Relaxed structures from a DFT study of NH adsorbed on bare Ir(111)

They can include metastable forms and reference structures, such as a clean host or a free molecule. Learned potentials proposed many of the starting structures, and made any amorphous part.

A slab (HIr64N), relaxed in r2SCAN+rVV10 with the first 32 atoms held:
66
Lattice="10.8437 0 0 -5.4218 9.3909 0 0 0 24" pbc="T T F"
Ir 0 1.565 5
Ir 2.711 1.565 5
Ir 5.422 1.565 5
Ir 8.133 1.565 5
Ir -1.355 3.913 5
Ir 1.355 3.913 5
Ir 4.066 3.913 5
Ir 6.777 3.913 5
Ir -2.711 6.261 5
Ir 0 6.261 5
Ir 2.711 6.261 5
Ir 5.422 6.261 5
Ir -4.066 8.608 5
Ir -1.355 8.608 5
Ir 1.355 8.608 5
Ir 4.066 8.608 5
Ir 1.355 0.783 7.213
Ir 4.066 0.783 7.213
Ir 6.777 0.783 7.213
Ir 9.488 0.783 7.213
Ir 0 3.13 7.213
Ir 2.711 3.13 7.213
Ir 5.422 3.13 7.213
Ir 8.133 3.13 7.213
Ir -1.355 5.478 7.213
Ir 1.355 5.478 7.213
Ir 4.066 5.478 7.213
Ir 6.777 5.478 7.213
Ir -2.711 7.826 7.213
Ir 0 7.826 7.213
Ir 2.711 7.826 7.213
Ir 5.422 7.826 7.213
Ir -1.353 2.347 9.389
Ir 4.073 2.346 9.396
Ir 6.784 2.343 9.387
Ir 1.362 2.351 9.383
Ir -2.703 4.692 9.387
Ir 0.014 4.702 9.399
Ir 2.715 4.701 9.395
Ir 5.43 4.691 9.384
Ir -4.061 7.039 9.396
Ir -1.34 7.042 9.398
Ir 1.36 7.041 9.371
Ir 4.064 7.037 9.395
Ir -2.701 9.385 9.383
Ir 0.009 9.379 9.398
Ir 2.713 9.376 9.399
Ir 5.422 9.384 9.383
Ir 0.002 1.565 11.56
Ir 2.709 1.565 11.561
Ir 5.432 1.568 11.563
Ir 8.133 1.562 11.562
Ir -1.352 3.916 11.562
Ir 1.362 3.865 11.559
Ir 4.076 3.913 11.565
Ir 6.784 3.909 11.563
Ir -2.708 6.251 11.563
Ir 5.427 6.253 11.565
Ir -4.066 8.61 11.561
Ir -1.398 8.633 11.56
Ir 4.111 8.627 11.558
Ir -0.043 6.232 11.659
Ir 2.763 6.23 11.658
Ir 1.359 8.661 11.658
N 1.359 7.042 12.83
H 1.363 7.041 13.847

A slab (HIr64N), relaxed in rev-vdW-DF2 with the first 32 atoms held:
66
Lattice="10.9141 0 0 -5.4571 9.4519 0 0 0 24.156" pbc="T T F"
Ir 0 1.575 5.033
Ir 2.729 1.575 5.033
Ir 5.457 1.575 5.033
Ir 8.186 1.575 5.033
Ir -1.364 3.938 5.033
Ir 1.364 3.938 5.033
Ir 4.092 3.938 5.033
Ir 6.821 3.938 5.033
Ir -2.729 6.302 5.033
Ir 0 6.302 5.033
Ir 2.729 6.302 5.033
Ir 5.457 6.302 5.033
Ir -4.092 8.664 5.033
Ir -1.364 8.664 5.033
Ir 1.364 8.664 5.033
Ir 4.092 8.664 5.033
Ir 1.364 0.788 7.26
Ir 4.092 0.788 7.26
Ir 6.821 0.788 7.26
Ir 9.55 0.788 7.26
Ir 0 3.15 7.26
Ir 2.729 3.15 7.26
Ir 5.457 3.15 7.26
Ir 8.186 3.15 7.26
Ir -1.364 5.514 7.26
Ir 1.364 5.514 7.26
Ir 4.092 5.514 7.26
Ir 6.821 5.514 7.26
Ir -2.729 7.877 7.26
Ir 0 7.877 7.26
Ir 2.729 7.877 7.26
Ir 5.457 7.877 7.26
Ir 5.461 4.724 9.448
Ir 0.005 0 9.452
Ir -1.357 2.359 9.451
Ir 1.367 2.36 9.452
Ir 4.1 2.359 9.451
Ir 6.825 2.357 9.452
Ir -2.722 4.726 9.452
Ir 0.004 4.734 9.456
Ir 2.732 4.724 9.453
Ir -4.086 7.085 9.451
Ir -1.354 7.09 9.454
Ir 1.367 7.088 9.454
Ir 4.095 7.087 9.453
Ir -2.717 9.445 9.455
Ir 0.005 9.443 9.454
Ir 2.724 9.445 9.456
Ir 0 1.575 11.639
Ir 2.733 1.568 11.635
Ir 5.457 1.627 11.642
Ir 8.184 1.563 11.633
Ir -1.354 3.946 11.633
Ir 1.36 3.942 11.635
Ir 4.093 3.933 11.639
Ir 6.832 3.932 11.641
Ir -2.773 6.276 11.642
Ir 2.78 6.272 11.645
Ir 5.461 6.304 11.639
Ir -4.084 8.664 11.635
Ir 4.088 8.666 11.634
Ir 0.009 6.259 11.732
Ir -1.405 8.688 11.741
Ir 1.405 8.678 11.732
N -0.001 7.877 12.937
H -0.013 7.883 13.962

A slab (HIr64N), relaxed in vdW-DF2 with the first 32 atoms held:
66
Lattice="11.2731 0 0 -5.6365 9.7628 0 0 0 24.9504" pbc="T T F"
Ir 0 1.627 5.198
Ir 2.818 1.627 5.198
Ir 5.637 1.627 5.198
Ir 8.455 1.627 5.198
Ir -1.409 4.068 5.198
Ir 1.409 4.068 5.198
Ir 4.227 4.068 5.198
Ir 7.045 4.068 5.198
Ir -2.818 6.509 5.198
Ir 0 6.509 5.198
Ir 2.818 6.509 5.198
Ir 5.637 6.509 5.198
Ir -4.227 8.949 5.198
Ir -1.409 8.949 5.198
Ir 1.409 8.949 5.198
Ir 4.227 8.949 5.198
Ir 1.409 0.814 7.499
Ir 4.227 0.814 7.499
Ir 7.045 0.814 7.499
Ir 9.864 0.814 7.499
Ir 0 3.254 7.499
Ir 2.818 3.254 7.499
Ir 5.637 3.254 7.499
Ir 8.455 3.254 7.499
Ir -1.409 5.695 7.499
Ir 1.409 5.695 7.499
Ir 4.227 5.695 7.499
Ir 7.045 5.695 7.499
Ir -2.818 8.136 7.499
Ir 0 8.136 7.499
Ir 2.818 8.136 7.499
Ir 5.637 8.136 7.499
Ir 0.002 0.002 9.757
Ir -1.403 2.437 9.755
Ir 1.409 2.438 9.757
Ir 4.234 2.436 9.756
Ir 7.047 2.434 9.758
Ir -2.812 4.883 9.758
Ir 0.002 4.894 9.761
Ir 2.818 4.882 9.758
Ir 5.637 4.881 9.75
Ir -4.22 7.319 9.756
Ir -1.397 7.326 9.761
Ir 1.408 7.323 9.76
Ir 4.227 7.322 9.758
Ir -2.808 9.757 9.761
Ir 0.002 9.75 9.761
Ir 2.809 9.755 9.761
Ir -0.003 1.629 12.019
Ir 2.823 1.617 12.016
Ir 8.448 1.608 12.014
Ir 5.635 1.696 12.022
Ir -1.396 4.083 12.014
Ir 1.399 4.077 12.016
Ir 4.223 4.06 12.018
Ir 7.062 4.058 12.021
Ir -2.879 6.475 12.022
Ir 2.885 6.47 12.027
Ir 5.641 6.516 12.018
Ir -4.216 8.95 12.016
Ir 4.214 8.953 12.016
Ir 0.011 6.427 12.147
Ir 1.486 8.98 12.147
Ir -1.492 8.997 12.155
N -0.008 8.14 13.291
H -0.009 8.141 14.311

A slab (HIr64N), relaxed in RPBE with the first 32 atoms held:
66
Lattice="10.9911 0 0 -5.4956 9.5186 0 0 0 24.3264" pbc="T T F"
Ir 0 1.586 5.068
Ir 2.748 1.586 5.068
Ir 5.496 1.586 5.068
Ir 8.244 1.586 5.068
Ir -1.373 3.966 5.068
Ir 1.373 3.966 5.068
Ir 4.121 3.966 5.068
Ir 6.869 3.966 5.068
Ir -2.748 6.346 5.068
Ir 0 6.346 5.068
Ir 2.748 6.346 5.068
Ir 5.496 6.346 5.068
Ir -4.121 8.725 5.068
Ir -1.373 8.725 5.068
Ir 1.373 8.725 5.068
Ir 4.121 8.725 5.068
Ir 1.373 0.794 7.311
Ir 4.121 0.794 7.311
Ir 6.869 0.794 7.311
Ir 9.617 0.794 7.311
Ir 0 3.173 7.311
Ir 2.748 3.173 7.311
Ir 5.496 3.173 7.311
Ir 8.244 3.173 7.311
Ir -1.373 5.553 7.311
Ir 1.373 5.553 7.311
Ir 4.121 5.553 7.311
Ir 6.869 5.553 7.311
Ir -2.748 7.932 7.311
Ir 0 7.932 7.311
Ir 2.748 7.932 7.311
Ir 5.496 7.932 7.311
Ir 0.006 0 9.516
Ir -1.366 2.376 9.514
Ir 1.377 2.376 9.516
Ir 4.13 2.375 9.515
Ir 6.874 2.373 9.516
Ir -2.74 4.759 9.516
Ir 0.005 4.768 9.52
Ir 2.752 4.757 9.516
Ir 5.5 4.757 9.51
Ir -4.113 7.135 9.515
Ir -1.363 7.14 9.517
Ir 1.377 7.137 9.517
Ir 4.125 7.137 9.516
Ir -2.735 9.511 9.519
Ir 0.006 9.509 9.517
Ir 2.743 9.511 9.52
Ir 0.001 1.586 11.717
Ir 2.754 1.577 11.713
Ir 5.497 1.642 11.72
Ir 8.242 1.572 11.711
Ir -1.362 3.974 11.711
Ir 1.37 3.97 11.714
Ir 4.123 3.961 11.717
Ir 6.882 3.959 11.719
Ir -2.795 6.317 11.72
Ir 2.804 6.314 11.723
Ir 5.501 6.348 11.717
Ir -4.111 8.724 11.713
Ir 4.116 8.727 11.713
Ir 0.011 6.303 11.818
Ir -1.413 8.748 11.825
Ir 1.416 8.738 11.818
N 0 7.932 13.023
H -0.006 7.934 14.046
